Relaxed structures from a DFT study of Ge on Ni's site at the 1/2⟨110⟩ edge dislocation in Ni (Fm-3m)

They can include metastable forms and reference structures, such as a clean host or a free molecule. Learned potentials proposed many of the starting structures, and made any amorphous part.

The defect in the dipole's cell (GeNi743, net moment 475.9 μB), relaxed in RPBE with the first 504 atoms held:
744
Lattice="39.1815 0 0 0.065 24.6281 2.177 0 0 8.7077" pbc="T T T"
Ni 5.108 1.244 0.644
Ni 7.734 1.296 0.631
Ni 10.379 1.299 0.629
Ni 13.014 1.258 0.639
Ni 28.683 6.847 0.636
Ni 23.668 6.92 0.636
Ni 26.174 6.865 0.636
Ni 31.193 6.863 0.636
Ni 33.701 6.915 0.635
Ni 21.172 7.009 0.636
Ni 36.202 7.001 0.634
Ni 18.698 7.128 0.649
Ni 38.684 7.111 0.64
Ni 31.269 0.728 0.726
Ni 33.866 0.796 0.716
Ni 36.464 0.9 0.699
Ni 18.248 1.038 0.679
Ni 39.068 1.021 0.682
Ni 2.495 1.144 0.663
Ni 15.633 1.165 0.658
Ni 1.95 7.242 0.672
Ni 16.267 7.271 0.694
Ni 4.35 7.377 0.751
Ni 13.881 7.39 0.792
Ni 6.726 7.414 0.866
Ni 9.112 7.386 0.933
Ni 11.504 7.396 0.901
Ni 17.029 3.124 1.344
Ni 3.725 3.226 1.322
Ni 14.4 3.247 1.309
Ni 6.372 3.305 1.284
Ni 9.052 3.316 1.261
Ni 11.738 3.307 1.273
Ni 24.807 2.797 1.403
Ni 27.382 2.752 1.409
Ni 29.956 2.751 1.409
Ni 32.53 2.794 1.404
Ni 22.227 2.881 1.39
Ni 35.106 2.874 1.392
Ni 19.637 2.994 1.37
Ni 37.691 2.981 1.375
Ni 1.107 3.103 1.352
Ni 29.931 8.911 1.356
Ni 32.411 8.943 1.363
Ni 34.887 9.013 1.372
Ni 37.35 9.117 1.386
Ni 0.614 9.246 1.412
Ni 17.6 9.268 1.424
Ni 34.765 15.207 1.408
Ni 3.046 9.382 1.454
Ni 15.171 9.404 1.471
Ni 5.475 9.473 1.51
Ni 12.743 9.474 1.529
Ni 37.196 15.342 1.452
Ni 0.458 15.472 1.48
Ni 2.919 15.581 1.495
Ni 5.393 15.655 1.505
Ni 7.874 15.692 1.512
Ni 10.355 15.694 1.513
Ni 12.835 15.663 1.506
Ni 7.901 9.487 1.557
Ni 10.321 9.48 1.565
Ni 7.706 5.32 1.839
Ni 10.4 5.315 1.826
Ni 4.979 5.29 1.928
Ni 13.115 5.297 1.888
Ni 18.449 5.08 2.047
Ni 2.304 5.186 2.016
Ni 15.824 5.208 1.991
Ni 26.131 4.813 2.101
Ni 28.675 4.793 2.104
Ni 31.219 4.811 2.102
Ni 23.583 4.872 2.093
Ni 33.765 4.868 2.095
Ni 21.026 4.964 2.076
Ni 36.318 4.956 2.081
Ni 38.884 5.065 2.058
Ni 33.618 11.035 2.101
Ni 36.073 11.129 2.122
Ni 38.519 11.255 2.146
Ni 6.521 23.87 2.143
Ni 9.123 23.899 2.14
Ni 11.729 23.88 2.143
Ni 1.777 11.389 2.175
Ni 4.22 11.498 2.208
Ni 13.998 11.509 2.219
Ni 6.668 11.551 2.242
Ni 35.863 17.345 2.189
Ni 38.304 17.478 2.225
Ni 1.602 17.592 2.234
Ni 4.101 17.68 2.233
Ni 6.608 17.737 2.232
Ni 11.627 17.743 2.233
Ni 9.118 17.758 2.233
Ni 32.679 23.351 2.227
Ni 35.293 23.446 2.207
Ni 37.903 23.568 2.189
Ni 1.325 23.69 2.171
Ni 3.924 23.797 2.155
Ni 14.329 23.814 2.152
Ni 9.111 11.559 2.261
Ni 11.552 11.55 2.251
Ni 1.19 1.083 2.85
Ni 16.941 1.103 2.846
Ni 3.801 1.199 2.83
Ni 14.324 1.217 2.825
Ni 6.419 1.277 2.813
Ni 9.055 1.302 2.806
Ni 11.7 1.285 2.81
Ni 29.938 6.85 2.813
Ni 24.92 6.888 2.813
Ni 27.428 6.852 2.813
Ni 32.447 6.885 2.813
Ni 22.418 6.961 2.812
Ni 34.953 6.954 2.812
Ni 19.931 7.065 2.817
Ni 37.446 7.053 2.812
Ni 0.732 7.174 2.829
Ni 17.476 7.196 2.843
Ni 34.812 13.142 2.85
Ni 29.968 0.711 2.905
Ni 32.568 0.757 2.899
Ni 35.164 0.845 2.885
Ni 37.765 0.959 2.868
Ni 3.156 7.313 2.882
Ni 15.07 7.342 2.914
Ni 37.253 13.266 2.881
Ni 0.512 13.399 2.909
Ni 2.961 13.516 2.931
Ni 5.305 19.762 2.947
Ni 7.85 19.805 2.942
Ni 10.393 19.809 2.942
Ni 12.938 19.773 2.947
Ni 5.539 7.412 2.986
Ni 12.693 7.405 3.028
Ni 5.42 13.593 2.951
Ni 7.882 13.627 2.967
Ni 10.342 13.628 2.97
Ni 12.802 13.6 2.956
Ni 36.792 19.465 3.01
Ni 0.195 19.583 2.977
Ni 2.755 19.685 2.958
Ni 7.917 7.398 3.088
Ni 10.31 7.385 3.107
Ni 34.149 19.347 3.078
Ni 7.709 3.316 3.446
Ni 10.396 3.313 3.439
Ni 38.988 3.041 3.541
Ni 18.335 3.058 3.535
Ni 2.413 3.166 3.515
Ni 15.718 3.189 3.505
Ni 5.044 3.275 3.48
Ni 13.074 3.287 3.467
Ni 31.171 8.923 3.536
Ni 33.65 8.973 3.544
Ni 28.669 2.746 3.586
Ni 23.518 2.835 3.574
Ni 26.095 2.769 3.584
Ni 31.243 2.767 3.585
Ni 33.817 2.83 3.576
Ni 20.934 2.935 3.558
Ni 36.397 2.925 3.561
Ni 36.121 9.061 3.555
Ni 38.576 9.179 3.574
Ni 1.832 9.315 3.608
Ni 16.385 9.34 3.623
Ni 35.98 15.273 3.609
Ni 38.416 15.409 3.645
Ni 3.975 21.765 3.647
Ni 6.55 21.832 3.638
Ni 11.697 21.841 3.638
Ni 14.274 21.78 3.647
Ni 9.123 21.859 3.636
Ni 4.26 9.437 3.658
Ni 13.957 9.45 3.677
Ni 6.689 9.487 3.714
Ni 9.111 9.482 3.743
Ni 11.531 9.481 3.729
Ni 1.686 15.53 3.666
Ni 4.155 15.623 3.677
Ni 6.633 15.678 3.686
Ni 9.115 15.697 3.69
Ni 11.595 15.683 3.687
Ni 35.373 21.423 3.711
Ni 37.983 21.548 3.684
Ni 1.394 21.666 3.663
Ni 9.055 5.318 4.001
Ni 11.751 5.312 4.023
Ni 6.346 5.315 4.052
Ni 14.48 5.262 4.12
Ni 19.742 5.019 4.241
Ni 37.598 5.008 4.248
Ni 0.997 5.125 4.218
Ni 17.145 5.144 4.201
Ni 3.63 5.245 4.156
Ni 24.858 4.838 4.275
Ni 27.404 4.798 4.28
Ni 29.947 4.797 4.28
Ni 32.491 4.835 4.277
Ni 22.306 4.915 4.263
Ni 35.04 4.909 4.266
Ni 32.387 11.005 4.269
Ni 34.847 11.077 4.288
Ni 37.297 11.19 4.31
Ni 0.557 11.322 4.337
Ni 34.66 17.274 4.329
Ni 2.625 23.747 4.339
Ni 5.222 23.839 4.325
Ni 15.63 23.765 4.337
Ni 7.821 23.89 4.318
Ni 10.426 23.895 4.318
Ni 13.029 23.852 4.323
Ni 2.998 11.449 4.368
Ni 5.444 11.532 4.402
Ni 12.774 11.536 4.413
Ni 15.22 11.467 4.377
Ni 7.89 11.559 4.431
Ni 10.331 11.557 4.436
Ni 37.078 17.414 4.389
Ni 0.359 17.538 4.409
Ni 2.849 17.64 4.411
Ni 5.354 17.713 4.409
Ni 12.881 17.723 4.41
Ni 7.863 17.752 4.409
Ni 10.373 17.755 4.41
Ni 33.986 23.393 4.394
Ni 36.598 23.506 4.375
Ni 39.206 23.63 4.357
Ni 18.248 1.038 5.032
Ni 39.068 1.021 5.036
Ni 2.495 1.144 5.017
Ni 5.109 1.244 4.998
Ni 15.633 1.165 5.012
Ni 7.734 1.296 4.985
Ni 10.379 1.299 4.983
Ni 13.014 1.258 4.993
Ni 28.683 6.847 4.99
Ni 23.668 6.92 4.989
Ni 26.174 6.865 4.99
Ni 31.193 6.863 4.99
Ni 33.701 6.915 4.989
Ni 21.172 7.009 4.99
Ni 36.202 7.001 4.988
Ni 18.698 7.128 5.003
Ni 38.684 7.111 4.994
Ni 1.95 7.242 5.026
Ni 16.267 7.271 5.048
Ni 33.589 13.097 5.01
Ni 36.033 13.2 5.043
Ni 31.269 0.728 5.08
Ni 33.866 0.796 5.069
Ni 36.464 0.9 5.053
Ni 4.35 7.376 5.105
Ni 13.881 7.39 5.146
Ni 38.473 13.333 5.073
Ni 1.735 13.461 5.097
Ni 4.189 13.56 5.118
Ni 6.651 13.615 5.137
Ni 9.112 13.63 5.148
Ni 11.572 13.618 5.142
Ni 14.032 13.571 5.123
Ni 1.477 19.636 5.143
Ni 4.031 19.727 5.128
Ni 6.578 19.788 5.12
Ni 9.122 19.812 5.119
Ni 11.665 19.796 5.121
Ni 6.726 7.414 5.22
Ni 35.48 19.403 5.214
Ni 38.089 19.525 5.168
Ni 9.112 7.386 5.287
Ni 11.504 7.395 5.255
Ni 6.372 3.305 5.638
Ni 9.051 3.316 5.615
Ni 11.738 3.307 5.626
Ni 22.227 2.881 5.744
Ni 35.106 2.874 5.746
Ni 19.637 2.994 5.724
Ni 37.691 2.981 5.728
Ni 1.107 3.103 5.706
Ni 17.029 3.124 5.698
Ni 3.725 3.226 5.675
Ni 14.4 3.247 5.663
Ni 29.931 8.911 5.71
Ni 32.411 8.943 5.716
Ni 34.887 9.013 5.726
Ni 37.35 9.117 5.739
Ni 24.807 2.797 5.757
Ni 27.382 2.752 5.762
Ni 29.956 2.751 5.763
Ni 32.53 2.794 5.758
Ni 0.614 9.246 5.765
Ni 17.6 9.268 5.778
Ni 3.046 9.382 5.808
Ni 15.171 9.404 5.825
Ni 34.765 15.207 5.761
Ni 37.196 15.342 5.806
Ni 0.458 15.472 5.834
Ni 2.919 15.581 5.849
Ni 0.1 21.609 5.85
Ni 2.686 21.719 5.832
Ni 5.263 21.803 5.819
Ni 12.985 21.815 5.818
Ni 7.837 21.851 5.813
Ni 10.41 21.855 5.814
Ni 5.475 9.473 5.864
Ni 7.901 9.487 5.911
Ni 10.321 9.48 5.919
Ni 12.743 9.474 5.883
Ni 5.393 15.655 5.858
Ni 7.874 15.692 5.866
Ni 10.355 15.694 5.867
Ni 12.835 15.663 5.86
Ni 34.06 21.365 5.905
Ni 36.681 21.485 5.874
Ni 7.706 5.32 6.193
Ni 10.4 5.315 6.18
Ni 13.115 5.297 6.241
Ni 15.824 5.208 6.345
Ni 4.98 5.29 6.282
Ni 23.583 4.872 6.447
Ni 33.765 4.868 6.449
Ni 21.026 4.964 6.43
Ni 36.318 4.956 6.435
Ni 18.449 5.08 6.401
Ni 38.884 5.065 6.412
Ni 2.304 5.186 6.37
Ni 26.131 4.813 6.455
Ni 28.675 4.793 6.458
Ni 31.219 4.811 6.456
Ni 33.618 11.035 6.455
Ni 36.073 11.129 6.476
Ni 38.519 11.255 6.5
Ni 1.777 11.389 6.529
Ni 35.863 17.345 6.543
Ni 37.903 23.568 6.542
Ni 1.325 23.69 6.525
Ni 3.924 23.797 6.508
Ni 14.329 23.814 6.506
Ni 6.521 23.87 6.497
Ni 9.123 23.899 6.494
Ni 11.729 23.88 6.496
Ni 4.22 11.498 6.562
Ni 13.998 11.509 6.572
Ni 6.668 11.551 6.596
Ni 9.111 11.559 6.614
Ni 11.552 11.55 6.605
Ni 38.304 17.478 6.579
Ni 1.602 17.592 6.588
Ni 4.101 17.68 6.587
Ni 6.608 17.737 6.586
Ni 11.627 17.743 6.587
Ni 9.118 17.758 6.587
Ni 32.679 23.351 6.581
Ni 35.293 23.446 6.561
Ni 35.164 0.845 7.239
Ni 37.765 0.959 7.222
Ni 1.19 1.083 7.204
Ni 16.941 1.103 7.2
Ni 3.801 1.199 7.184
Ni 14.324 1.217 7.179
Ni 6.419 1.277 7.167
Ni 9.056 1.302 7.16
Ni 11.699 1.285 7.164
Ni 29.938 6.85 7.167
Ni 24.92 6.888 7.167
Ni 27.428 6.852 7.167
Ni 32.447 6.885 7.167
Ni 22.418 6.961 7.166
Ni 34.953 6.954 7.166
Ni 19.931 7.065 7.171
Ni 37.446 7.053 7.167
Ni 0.732 7.174 7.183
Ni 17.476 7.196 7.197
Ni 3.156 7.313 7.236
Ni 34.812 13.142 7.204
Ni 37.253 13.266 7.235
Ni 29.968 0.711 7.259
Ni 32.568 0.757 7.253
Ni 15.07 7.342 7.268
Ni 5.539 7.412 7.34
Ni 0.512 13.399 7.263
Ni 2.961 13.516 7.285
Ni 5.42 13.593 7.305
Ni 7.882 13.627 7.321
Ni 10.342 13.628 7.324
Ni 12.802 13.6 7.31
Ni 0.195 19.583 7.331
Ni 2.755 19.685 7.312
Ni 5.305 19.762 7.3
Ni 7.85 19.805 7.296
Ni 10.393 19.809 7.296
Ni 12.938 19.773 7.301
Ni 7.917 7.398 7.442
Ni 12.694 7.405 7.382
Ni 34.149 19.347 7.432
Ni 36.792 19.465 7.364
Ni 10.31 7.385 7.461
Ni 5.044 3.275 7.834
Ni 7.709 3.316 7.8
Ni 10.396 3.314 7.793
Ni 13.074 3.287 7.821
Ni 28.669 2.746 7.94
Ni 23.518 2.835 7.928
Ni 26.095 2.769 7.938
Ni 31.243 2.767 7.939
Ni 33.817 2.83 7.93
Ni 20.934 2.935 7.912
Ni 36.397 2.925 7.915
Ni 38.988 3.041 7.895
Ni 18.335 3.058 7.889
Ni 2.413 3.167 7.869
Ni 15.718 3.19 7.859
Ni 31.171 8.923 7.89
Ni 33.65 8.973 7.898
Ni 36.121 9.061 7.909
Ni 38.576 9.179 7.928
Ni 1.832 9.315 7.962
Ni 16.385 9.34 7.977
Ni 4.26 9.437 8.012
Ni 13.957 9.45 8.031
Ni 35.98 15.273 7.963
Ni 38.416 15.409 7.999
Ni 1.686 15.53 8.02
Ni 4.155 15.623 8.031
Ni 6.633 15.678 8.04
Ni 9.115 15.697 8.045
Ni 11.595 15.683 8.042
Ni 37.984 21.548 8.038
Ni 1.394 21.666 8.017
Ni 3.975 21.765 8.001
Ni 6.55 21.832 7.992
Ni 11.697 21.841 7.992
Ni 14.274 21.78 8.001
Ni 9.123 21.859 7.99
Ni 6.689 9.487 8.068
Ni 9.111 9.482 8.098
Ni 11.531 9.481 8.083
Ni 35.373 21.423 8.065
Ni 6.346 5.315 8.406
Ni 9.054 5.318 8.355
Ni 11.751 5.312 8.377
Ni 3.63 5.245 8.51
Ni 14.48 5.262 8.474
Ni 24.858 4.838 8.629
Ni 27.404 4.798 8.634
Ni 29.947 4.797 8.635
Ni 32.491 4.835 8.631
Ni 22.306 4.915 8.617
Ni 35.04 4.909 8.62
Ni 19.742 5.019 8.595
Ni 37.598 5.008 8.602
Ni 0.997 5.125 8.572
Ni 17.145 5.144 8.556
Ni 32.387 11.005 8.623
Ni 34.847 11.077 8.642
Ni 37.297 11.19 8.664
Ni 0.557 11.322 8.691
Ni 2.998 11.449 8.722
Ni 15.22 11.467 8.731
Ni 34.66 17.274 8.683
Ni 37.078 17.414 8.743
Ni 33.986 23.393 8.749
Ni 36.598 23.506 8.729
Ni 39.206 23.63 8.711
Ni 2.625 23.747 8.694
Ni 5.222 23.839 8.679
Ni 15.63 23.765 8.691
Ni 7.821 23.89 8.672
Ni 10.426 23.895 8.672
Ni 13.029 23.852 8.677
Ni 5.444 11.532 8.757
Ni 12.774 11.536 8.767
Ni 7.89 11.559 8.785
Ni 10.331 11.557 8.79
Ni 0.359 17.538 8.763
Ni 2.85 17.64 8.765
Ni 5.354 17.713 8.763
Ni 12.881 17.723 8.764
Ni 7.863 17.752 8.763
Ni 10.373 17.755 8.764
Ni 33.589 13.097 9.364
Ni 36.033 13.2 9.397
Ni 38.473 13.333 9.427
Ni 1.735 13.461 9.452
Ni 4.189 13.56 9.472
Ni 6.651 13.615 9.491
Ni 9.112 13.63 9.502
Ni 11.572 13.618 9.496
Ni 14.032 13.571 9.477
Ni 38.089 19.525 9.522
Ni 1.477 19.636 9.497
Ni 4.031 19.727 9.482
Ni 6.578 19.788 9.475
Ni 9.121 19.812 9.473
Ni 11.665 19.796 9.475
Ni 35.48 19.403 9.569
Ni 36.681 21.485 10.228
Ni 0.1 21.609 10.204
Ni 2.686 21.719 10.186
Ni 5.263 21.803 10.173
Ni 12.985 21.815 10.173
Ni 7.837 21.851 10.168
Ni 10.41 21.855 10.168
Ni 34.06 21.365 10.259
Ni 26.06 0.732 0.725
Ni 28.666 0.708 0.728
Ni 23.46 0.802 0.715
Ni 20.858 0.91 0.697
Ni 25.071 15.12 1.341
Ni 24.971 8.946 1.364
Ni 27.45 8.912 1.356
Ni 22.498 9.018 1.375
Ni 20.039 9.129 1.393
Ni 32.335 15.127 1.351
Ni 22.629 15.191 1.401
Ni 20.205 15.351 1.45
Ni 17.765 15.488 1.479
Ni 15.306 15.595 1.495
Ni 28.7 17.222 1.932
Ni 26.302 17.221 1.971
Ni 31.089 17.194 1.988
Ni 23.775 11.039 2.103
Ni 26.235 10.988 2.083
Ni 28.695 10.975 2.074
Ni 31.156 10.986 2.083
Ni 21.321 11.134 2.126
Ge 23.923 17.229 2.082
Ni 33.466 17.216 2.102
Ni 18.878 11.271 2.151
Ni 16.441 11.409 2.183
Ni 21.54 17.354 2.19
Ni 19.102 17.492 2.224
Ni 16.63 17.608 2.234
Ni 14.134 17.693 2.233
Ni 27.41 23.314 2.239
Ni 30.053 23.309 2.239
Ni 24.774 23.356 2.227
Ni 22.156 23.454 2.207
Ni 19.539 23.583 2.188
Ni 16.931 23.709 2.169
Ni 27.477 13.05 2.786
Ni 29.919 13.046 2.788
Ni 25.033 13.068 2.814
Ni 32.365 13.067 2.815
Ni 27.363 0.714 2.904
Ni 24.76 0.761 2.898
Ni 22.16 0.853 2.884
Ni 19.555 0.973 2.865
Ni 22.587 13.141 2.851
Ni 20.147 13.275 2.881
Ni 17.708 13.416 2.911
Ni 15.259 13.531 2.934
Ni 20.636 19.48 3.02
Ni 18.05 19.6 2.98
Ni 15.488 19.701 2.959
Ni 23.302 19.357 3.102
Ni 26.064 19.32 3.208
Ni 28.731 19.29 3.22
Ni 31.43 19.287 3.18
Ni 26.21 8.925 3.536
Ni 28.69 8.908 3.532
Ni 23.733 8.977 3.546
Ni 26.282 15.122 3.5
Ni 28.7 15.126 3.475
Ni 31.121 15.117 3.501
Ni 21.266 9.07 3.56
Ni 18.817 9.197 3.583
Ni 23.849 15.143 3.566
Ni 33.55 15.156 3.557
Ni 21.416 15.272 3.611
Ni 18.987 15.424 3.642
Ni 16.538 15.546 3.665
Ni 14.071 15.634 3.678
Ni 24.714 21.329 3.75
Ni 32.74 21.32 3.747
Ni 22.067 21.433 3.713
Ni 19.451 21.564 3.687
Ni 16.856 21.684 3.664
Ni 27.401 21.305 3.786
Ni 30.075 21.291 3.78
Ni 27.504 17.22 4.117
Ni 29.9 17.211 4.125
Ni 25.117 17.208 4.201
Ni 32.279 17.189 4.221
Ni 25.005 11.008 4.27
Ni 27.465 10.979 4.253
Ni 29.925 10.977 4.253
Ni 22.546 11.08 4.292
Ni 20.099 11.202 4.315
Ni 17.66 11.342 4.343
Ni 22.722 17.268 4.347
Ni 20.323 17.426 4.388
Ni 17.868 17.554 4.409
Ni 15.382 17.655 4.411
Ni 26.089 23.328 4.411
Ni 28.734 23.308 4.419
Ni 31.369 23.323 4.412
Ni 23.464 23.4 4.394
Ni 20.848 23.516 4.374
Ni 18.234 23.648 4.356
Ni 28.698 13.047 4.96
Ni 23.809 13.094 5.015
Ni 26.255 13.057 4.975
Ni 31.141 13.051 4.976
Ni 21.367 13.206 5.045
Ni 26.06 0.732 5.079
Ni 28.666 0.707 5.082
Ni 23.46 0.802 5.068
Ni 20.858 0.91 5.052
Ni 18.929 13.348 5.073
Ni 16.485 13.479 5.1
Ni 14.212 19.742 5.129
Ni 16.766 19.654 5.145
Ni 21.957 19.413 5.226
Ni 19.339 19.541 5.174
Ni 24.668 19.319 5.33
Ni 32.794 19.306 5.308
Ni 27.393 19.293 5.395
Ni 30.075 19.285 5.387
Ni 24.971 8.946 5.718
Ni 27.449 8.913 5.71
Ni 22.498 9.018 5.729
Ni 20.04 9.13 5.746
Ni 25.066 15.135 5.702
Ni 27.491 15.125 5.658
Ni 29.91 15.119 5.66
Ni 32.335 15.126 5.705
Ni 22.635 15.208 5.764
Ni 20.206 15.353 5.805
Ni 17.765 15.488 5.833
Ni 15.307 15.595 5.849
Ni 15.564 21.736 5.831
Ni 26.049 21.305 5.944
Ni 31.411 21.296 5.943
Ni 23.386 21.371 5.906
Ni 20.758 21.497 5.876
Ni 18.152 21.626 5.851
Ni 28.735 21.293 5.964
Ni 26.314 17.21 6.32
Ni 28.705 17.221 6.284
Ni 31.092 17.193 6.342
Ni 26.235 10.99 6.437
Ni 28.695 10.974 6.427
Ni 31.156 10.986 6.437
Ni 23.931 17.223 6.436
Ni 23.775 11.039 6.458
Ni 21.321 11.137 6.48
Ni 18.878 11.271 6.505
Ni 16.44 11.409 6.536
Ni 33.468 17.216 6.456
Ni 21.535 17.35 6.54
Ni 19.54 23.582 6.542
Ni 16.931 23.709 6.523
Ni 19.102 17.493 6.579
Ni 16.629 17.608 6.587
Ni 14.132 17.693 6.587
Ni 27.407 23.311 6.592
Ni 30.053 23.309 6.594
Ni 24.774 23.355 6.581
Ni 22.155 23.454 6.561
Ni 27.479 13.048 7.14
Ni 29.919 13.046 7.142
Ni 22.16 0.853 7.237
Ni 19.554 0.973 7.219
Ni 22.585 13.144 7.207
Ni 25.034 13.071 7.17
Ni 32.365 13.067 7.169
Ni 20.146 13.276 7.236
Ni 27.363 0.714 7.258
Ni 24.76 0.761 7.252
Ni 17.707 13.416 7.264
Ni 15.259 13.531 7.288
Ni 18.049 19.6 7.334
Ni 15.488 19.701 7.313
Ni 23.301 19.357 7.443
Ni 20.64 19.476 7.37
Ni 26.035 19.299 7.541
Ni 31.429 19.287 7.535
Ni 28.73 19.289 7.575
Ni 26.284 15.121 7.849
Ni 28.701 15.124 7.831
Ni 26.21 8.924 7.89
Ni 28.69 8.908 7.886
Ni 23.733 8.977 7.9
Ni 21.266 9.069 7.913
Ni 18.817 9.197 7.937
Ni 31.122 15.117 7.855
Ni 23.852 15.156 7.9
Ni 33.551 15.156 7.911
Ni 21.42 15.276 7.962
Ni 18.989 15.423 7.998
Ni 16.538 15.546 8.019
Ni 14.071 15.634 8.032
Ni 19.454 21.562 8.04
Ni 16.857 21.684 8.017
Ni 24.712 21.328 8.103
Ni 27.388 21.296 8.135
Ni 30.074 21.29 8.134
Ni 32.74 21.32 8.101
Ni 22.071 21.432 8.067
Ni 25.133 17.199 8.523
Ni 27.507 17.219 8.468
Ni 29.901 17.211 8.479
Ni 25.004 11.007 8.623
Ni 27.465 10.978 8.607
Ni 29.925 10.977 8.607
Ni 22.546 11.079 8.646
Ni 32.28 17.189 8.575
Ni 20.098 11.2 8.668
Ni 17.659 11.342 8.697
Ni 22.744 17.278 8.663
Ni 20.33 17.422 8.74
Ni 23.464 23.399 8.749
Ni 20.847 23.517 8.728
Ni 18.235 23.647 8.709
Ni 17.87 17.553 8.761
Ni 15.383 17.655 8.764
Ni 26.088 23.328 8.765
Ni 28.73 23.305 8.77
Ni 31.369 23.323 8.766
Ni 28.699 13.047 9.314
Ni 26.259 13.05 9.327
Ni 31.141 13.051 9.33
Ni 23.809 13.098 9.364
Ni 21.362 13.197 9.395
Ni 18.927 13.348 9.427
Ni 16.485 13.478 9.453
Ni 19.339 19.538 9.527
Ni 14.212 19.742 9.483
Ni 16.767 19.654 9.499
Ni 21.941 19.423 9.566
Ni 24.692 19.322 9.677
Ni 27.39 19.297 9.742
Ni 30.074 19.286 9.741
Ni 32.794 19.306 9.661
Ni 27.491 15.127 10.011
Ni 29.91 15.119 10.014
Ni 20.758 21.499 10.232
Ni 18.153 21.625 10.205
Ni 15.564 21.736 10.185
Ni 26.053 21.31 10.305
Ni 28.733 21.294 10.316
Ni 31.411 21.296 10.297
Ni 23.39 21.368 10.262
